Relaxed structures: Fm-3m Cu(110) on P42/mnm V8N(100)

6 cells of Cu(110) on 2 of V8N(100), with [1-1-1] along [001]; the film is strained by −0.8% and −4.4% in the plane and +2.6% along its normal. The learned potential PET-MAD placed the film on the substrate, for up to three pairs of terminations. DFT then relaxed up to 6 Å on each side of the interface, with the rest of the substrate held and the rest of the film rigid, and the same atoms of each slab alone.

The interface (Cu60N6V48), relaxed in r2SCAN+rVV10:
114
Lattice="5.9077 0 0 0 8.6726 0 0 0 38.4" pbc="T T F"
V 2.948 7.174 6.998
V 5.902 7.174 6.998
V 1.475 5.369 7.411
V 4.429 5.369 7.411
V 2.952 3.298 7.483
V 5.906 3.298 7.483
V 1.474 1.157 7.638
V 4.428 1.157 7.638
N 2.95 8.618 8.233
N 5.903 8.618 8.233
V 1.473 7.683 9.319
V 4.427 7.683 9.319
V 0 5.475 9.417
V 2.954 5.475 9.417
V 1.476 3.352 9.506
V 4.43 3.352 9.506
V 2.952 1.304 9.708
V 5.906 1.304 9.708
V 1.477 5.709 11.365
V 4.431 5.709 11.365
V 0.002 7.684 11.587
V 2.955 7.684 11.587
V 1.477 1.101 11.704
V 4.431 1.101 11.704
V 0 3.359 11.721
V 2.954 3.359 11.721
N 1.477 4.336 12.699
N 4.431 4.336 12.699
V 2.957 5.315 13.677
V 5.904 5.312 13.681
V 1.475 7.569 13.691
V 4.429 7.572 13.697
V 2.956 0.994 13.798
V 5.907 0.992 13.799
V 1.472 2.977 14.043
V 4.438 2.986 14.06
V 5.882 7.306 15.687
V 2.98 7.353 15.665
V 1.466 5.333 15.892
V 4.428 5.327 15.937
V 1.465 0.988 16.012
V 4.432 0.982 16.049
V 5.862 3.226 16.011
V 2.962 3.255 15.996
N 5.89 8.666 17.047
N 2.971 0.051 17.061
V 1.506 7.587 17.784
V 1.406 3.352 17.908
V 2.911 5.493 17.974
V 4.399 7.67 18.033
V 0.03 5.344 18.121
V 4.381 3.419 18.237
V 2.793 1.522 18.275
V 0.145 1.204 18.474
Cu 2.311 4.253 20.033
Cu 4.279 5.737 20.009
Cu 0.288 7.249 19.966
Cu 2.328 8.53 20.037
Cu 0.27 2.998 20.121
Cu 4.295 1.369 20.159
Cu 2.273 2.104 21.235
Cu 2.287 6.439 21.243
Cu 0.359 0.685 21.294
Cu 4.228 3.593 21.325
Cu 0.317 5.087 21.294
Cu 4.279 7.881 21.293
Cu 4.264 1.405 22.616
Cu 0.311 2.865 22.601
Cu 2.27 4.297 22.585
Cu 4.249 5.749 22.585
Cu 0.332 7.202 22.582
Cu 2.312 8.617 22.586
Cu 0.33 0.682 23.874
Cu 2.288 2.13 23.853
Cu 4.247 3.585 23.881
Cu 0.311 5.028 23.872
Cu 2.289 6.466 23.864
Cu 4.27 7.906 23.877
Cu 4.26 1.41 25.161
Cu 0.321 2.854 25.157
Cu 2.283 4.301 25.16
Cu 4.254 5.747 25.162
Cu 0.325 7.187 25.161
Cu 2.294 8.637 25.157
Cu 0.32 0.686 26.453
Cu 2.289 2.132 26.453
Cu 4.258 3.577 26.453
Cu 0.32 5.023 26.453
Cu 2.289 6.468 26.453
Cu 4.258 7.914 26.453
Cu 4.258 1.409 27.721
Cu 0.32 2.854 27.721
Cu 2.289 4.3 27.721
Cu 4.258 5.745 27.721
Cu 0.32 7.191 27.721
Cu 2.289 8.636 27.721
Cu 0.322 0.69 28.989
Cu 2.291 2.135 28.989
Cu 4.26 3.58 28.989
Cu 0.322 5.026 28.989
Cu 2.291 6.471 28.989
Cu 4.26 7.917 28.989
Cu 4.259 1.41 30.3
Cu 0.32 2.855 30.3
Cu 2.289 4.301 30.3
Cu 4.259 5.746 30.3
Cu 0.32 7.192 30.3
Cu 2.289 8.637 30.3
Cu 0.32 0.687 31.489
Cu 2.289 2.133 31.489
Cu 4.258 3.578 31.489
Cu 0.32 5.024 31.489
Cu 2.289 6.469 31.489
Cu 4.258 7.914 31.489

The strained slab of Fm-3m Cu(110) alone (Cu60), relaxed in r2SCAN+rVV10:
60
Lattice="5.9077 0 0 0 8.6726 0 0 0 25.6" pbc="T T F"
Cu 4.25 1.417 7.062
Cu 0.311 2.862 7.062
Cu 2.28 4.308 7.062
Cu 4.25 5.753 7.062
Cu 0.311 7.199 7.062
Cu 2.28 8.644 7.062
Cu 0.311 0.694 8.252
Cu 2.28 2.14 8.252
Cu 4.25 3.585 8.252
Cu 0.311 5.03 8.252
Cu 2.28 6.476 8.252
Cu 4.25 7.921 8.252
Cu 4.25 1.417 9.588
Cu 0.311 2.862 9.588
Cu 2.28 4.308 9.588
Cu 4.25 5.753 9.588
Cu 0.311 7.199 9.588
Cu 2.28 8.644 9.588
Cu 0.311 0.694 10.859
Cu 2.28 2.139 10.859
Cu 4.25 3.585 10.859
Cu 0.311 5.03 10.859
Cu 2.28 6.476 10.859
Cu 4.25 7.921 10.859
Cu 4.25 1.417 12.152
Cu 0.311 2.862 12.152
Cu 2.28 4.307 12.152
Cu 4.25 5.753 12.152
Cu 0.311 7.198 12.152
Cu 2.28 8.644 12.152
Cu 0.311 0.694 13.438
Cu 2.28 2.139 13.438
Cu 4.25 3.585 13.438
Cu 0.311 5.03 13.438
Cu 2.28 6.476 13.438
Cu 4.25 7.921 13.438
Cu 4.25 1.416 14.706
Cu 0.311 2.862 14.706
Cu 2.28 4.307 14.706
Cu 4.25 5.753 14.706
Cu 0.311 7.198 14.706
Cu 2.28 8.643 14.706
Cu 0.313 0.697 15.974
Cu 2.282 2.142 15.974
Cu 4.252 3.588 15.974
Cu 0.313 5.033 15.974
Cu 2.282 6.479 15.974
Cu 4.252 7.924 15.974
Cu 4.25 1.417 17.285
Cu 0.312 2.863 17.285
Cu 2.281 4.308 17.285
Cu 4.25 5.754 17.285
Cu 0.312 7.199 17.285
Cu 2.281 8.645 17.285
Cu 0.311 0.695 18.474
Cu 2.28 2.14 18.474
Cu 4.249 3.586 18.474
Cu 0.311 5.031 18.474
Cu 2.28 6.476 18.474
Cu 4.249 7.922 18.474

The interface (Cu60N6V48), relaxed in r2SCAN+rVV10:
114
Lattice="5.9077 0 0 0 8.6726 0 0 0 38.4" pbc="T T F"
V 1.475 1.058 6.728
V 4.428 1.058 6.728
V 2.951 3.21 6.771
V 5.905 3.21 6.771
N 1.472 4.445 7.295
N 4.426 4.445 7.295
V 2.951 5.258 8.403
V 5.905 5.258 8.403
V 1.472 7.572 8.401
V 4.426 7.572 8.401
V 2.952 1.021 8.613
V 5.906 1.021 8.613
V 1.477 3.058 8.793
V 4.43 3.058 8.793
V 0 7.333 10.36
V 2.954 7.333 10.36
V 1.478 5.358 10.626
V 4.431 5.358 10.626
V 1.477 0.991 10.789
V 4.431 0.991 10.789
V 0 3.259 10.768
V 2.954 3.259 10.768
N 0 0 11.742
N 2.954 0 11.742
V 0 5.437 12.737
V 2.954 5.437 12.737
V 1.477 7.695 12.72
V 4.431 7.695 12.72
V 1.477 3.341 12.843
V 4.431 3.341 12.843
V 0 1.362 13.104
V 2.954 1.362 13.104
V 1.489 5.678 14.721
V 4.42 5.702 14.679
V 4.426 1.129 15.048
V 0.015 7.679 14.976
V 2.95 7.681 14.992
V 1.492 1.146 15.084
V 0.004 3.371 15.061
V 2.942 3.359 15.096
N 4.429 4.32 16.031
N 1.481 4.324 16.107
V 5.879 5.388 16.929
V 2.992 5.338 17.011
V 0.032 1.014 17.085
V 1.504 7.575 17.055
V 4.441 7.589 17.068
V 2.977 1.041 17.175
V 1.373 3.036 17.495
V 4.505 3.06 17.452
Cu 1.367 5.309 19.046
V 3.037 7.377 18.953
V 5.851 7.439 18.985
V 4.625 1.061 19.071
V 4.575 5.202 19.093
Cu 1.461 0.907 19.263
Cu 2.902 3.164 19.385
Cu 0.184 3.089 19.801
Cu 3.216 0.462 20.881
Cu 2.798 5.359 20.873
Cu 1.461 7.346 20.95
Cu 4.527 7.192 21.056
Cu 5.892 0.711 21.38
Cu 4.197 3.454 21.405
Cu 0.227 5.145 21.364
Cu 1.937 2.339 21.464
Cu 0.096 2.901 22.837
Cu 2.014 0.051 22.898
Cu 4.012 1.47 22.878
Cu 2.107 4.296 22.895
Cu 4.118 5.661 22.868
Cu 0.117 7.206 22.935
Cu 0.069 0.736 24.125
Cu 2.057 2.166 24.145
Cu 0.148 5.027 24.136
Cu 2.112 6.482 24.081
Cu 4.03 7.93 24.079
Cu 4.063 3.582 24.16
Cu 4.037 1.419 25.43
Cu 0.11 2.875 25.439
Cu 2.089 4.33 25.44
Cu 4.059 5.774 25.414
Cu 0.112 7.215 25.42
Cu 2.072 8.649 25.417
Cu 0.111 0.708 26.716
Cu 2.08 2.154 26.716
Cu 4.05 3.599 26.716
Cu 0.111 5.045 26.716
Cu 2.08 6.49 26.716
Cu 4.05 7.935 26.716
Cu 4.049 1.431 27.984
Cu 0.111 2.876 27.984
Cu 2.08 4.321 27.984
Cu 4.049 5.767 27.984
Cu 0.111 7.212 27.984
Cu 2.08 8.658 27.984
Cu 0.113 0.711 29.252
Cu 2.082 2.157 29.252
Cu 4.051 3.602 29.252
Cu 0.113 5.048 29.252
Cu 2.082 6.493 29.252
Cu 4.051 7.938 29.252
Cu 4.05 1.432 30.563
Cu 0.111 2.877 30.563
Cu 2.081 4.322 30.563
Cu 4.05 5.768 30.563
Cu 0.111 7.213 30.563
Cu 2.081 8.659 30.563
Cu 0.111 0.709 31.752
Cu 2.08 2.154 31.752
Cu 4.049 3.6 31.752
Cu 0.111 5.045 31.752
Cu 2.08 6.491 31.752
Cu 4.049 7.936 31.752

The interface (Cu60N6V48), relaxed in r2SCAN+rVV10:
114
Lattice="5.9077 0 0 0 8.6726 0 0 0 38.4" pbc="T T F"
V 2.947 1.236 6.666
V 5.9 1.236 6.666
V 1.48 3.187 6.757
V 4.434 3.187 6.757
V 2.95 7.429 8.108
V 5.904 7.429 8.108
V 1.478 5.439 8.482
V 4.431 5.439 8.482
V 1.474 1.098 8.66
V 4.428 1.098 8.66
V 0 3.263 8.662
V 2.954 3.263 8.662
N 2.951 8.632 9.569
N 5.905 8.632 9.569
V 0.002 5.497 10.539
V 2.955 5.497 10.539
V 1.473 7.683 10.539
V 4.427 7.683 10.539
V 1.477 3.375 10.712
V 4.431 3.375 10.712
V 2.952 1.338 10.937
V 5.906 1.338 10.937
V 1.477 5.698 12.536
V 4.431 5.698 12.536
V 0 7.677 12.797
V 2.954 7.677 12.797
V 1.477 1.101 12.902
V 4.431 1.101 12.902
V 0 3.359 12.919
V 2.954 3.359 12.919
N 1.476 4.346 13.889
N 4.431 4.342 13.892
V 2.955 5.309 14.871
V 5.907 5.314 14.87
V 1.485 7.578 14.879
V 4.434 7.578 14.883
V 0.002 0.994 14.982
V 2.956 0.993 14.983
V 1.466 2.975 15.228
V 4.436 2.976 15.237
V 0.011 7.299 16.846
V 2.969 7.325 16.858
V 2.919 3.18 17.14
V 1.484 5.309 17.073
V 4.421 5.317 17.082
V 1.492 0.923 17.218
V 4.426 0.912 17.214
V 0.001 3.183 17.221
N 0.019 0.018 18.257
N 2.975 0.087 18.302
V 1.53 7.607 19
V 0.012 5.407 19.055
V 2.949 5.506 19.06
V 4.454 7.635 19.087
Cu 4.237 3.372 19.168
Cu 1.622 3.306 19.323
Cu 5.809 1.521 19.457
Cu 3.062 1.263 19.917
Cu 5.72 3.578 20.955
Cu 0.247 7.249 21.003
Cu 1.593 5.347 21.077
Cu 4.368 5.541 21.069
Cu 2.87 7.588 21.373
Cu 4.876 0.503 21.521
Cu 1.174 1.7 21.51
Cu 3.122 3.335 21.463
Cu 3.009 1.095 22.866
Cu 0.994 8.375 22.945
Cu 4.999 2.514 22.962
Cu 1.081 3.925 22.96
Cu 2.982 5.453 23.021
Cu 4.87 6.98 22.983
Cu 0.983 6.182 24.146
Cu 4.942 0.404 24.23
Cu 1.051 1.815 24.213
Cu 3.031 3.248 24.192
Cu 4.98 4.721 24.152
Cu 2.939 7.642 24.207
Cu 2.99 1.111 25.502
Cu 4.972 2.567 25.506
Cu 1.03 4.01 25.486
Cu 2.985 5.445 25.494
Cu 4.944 6.883 25.497
Cu 1.005 8.332 25.509
Cu 4.957 0.388 26.786
Cu 1.019 1.833 26.786
Cu 2.988 3.279 26.786
Cu 4.957 4.724 26.786
Cu 1.019 6.169 26.786
Cu 2.988 7.615 26.786
Cu 2.988 1.11 28.054
Cu 4.957 2.555 28.054
Cu 1.018 4.001 28.054
Cu 2.988 5.446 28.054
Cu 4.957 6.892 28.054
Cu 1.018 8.337 28.054
Cu 4.959 0.391 29.322
Cu 1.021 1.836 29.322
Cu 2.99 3.282 29.322
Cu 4.959 4.727 29.322
Cu 1.021 6.173 29.322
Cu 2.99 7.618 29.322
Cu 2.988 1.111 30.632
Cu 4.957 2.557 30.632
Cu 1.019 4.002 30.632
Cu 2.988 5.447 30.632
Cu 4.957 6.893 30.632
Cu 1.019 8.338 30.632
Cu 4.957 0.389 31.822
Cu 1.018 1.834 31.822
Cu 2.987 3.279 31.822
Cu 4.957 4.725 31.822
Cu 1.018 6.17 31.822
Cu 2.987 7.616 31.822
